Relaxed crystal structures

Tl2CdGeSe4 (I-42m), relaxed in r2SCAN:
{"group": "I-42m", "cell": {"a": 8.107, "c": 6.788}, "sites": [["Tl", "4c", 0, 0.5, 0], ["Cd", "2b", 0, 0, 0.5], ["Ge", "2a", 0, 0, 0], ["Se", "8i", 0.1639, 0.1639, 0.2162]]}

KTlSe2 (I4/mcm), relaxed in r2SCAN:
{"group": "I4/mcm", "cell": {"a": 8.146, "c": 7.135}, "sites": [["K", "4a", 0, 0, 0.25], ["Tl", "4b", 0, 0.5, 0.25], ["Se", "8h", 0.1758, 0.6758, 0]]}

RbTlSe2 (I4/mcm), relaxed in r2SCAN:
{"group": "I4/mcm", "cell": {"a": 8.389, "c": 7.22}, "sites": [["Rb", "4a", 0, 0, 0.25], ["Tl", "4b", 0, 0.5, 0.25], ["Se", "8h", 0.1694, 0.6694, 0]]}

TlAuHfSe3 (Cmcm), relaxed in r2SCAN:
{"group": "Cmcm", "cell": {"a": 3.929, "b": 15.248, "c": 10.469}, "sites": [["Tl", "4c", 0, 0.7181, 0.25], ["Au", "4c", 0, 0.3723, 0.25], ["Hf", "4a", 0, 0, 0], ["Se", "4c", 0, 0.0414, 0.25], ["Se", "8f", 0, 0.3775, 0.0172]]}

TlAgHfSe3 (Cmcm), relaxed in r2SCAN:
{"group": "Cmcm", "cell": {"a": 3.909, "b": 14.548, "c": 10.597}, "sites": [["Tl", "4c", 0, 0.7385, 0.25], ["Ag", "4c", 0, 0.4339, 0.25], ["Hf", "4a", 0, 0, 0], ["Se", "4c", 0, 0.059, 0.25], ["Se", "8f", 0, 0.3722, 0.0244]]}

LiTlHfSe3 (Cmcm), relaxed in r2SCAN:
{"group": "Cmcm", "cell": {"a": 3.888, "b": 14.413, "c": 10.471}, "sites": [["Tl", "4c", 0, 0.729, 0.25], ["Li", "4c", 0, 0.4473, 0.25], ["Hf", "4a", 0, 0, 0], ["Se", "4c", 0, 0.0523, 0.25], ["Se", "8f", 0, 0.3741, 0.0389]]}
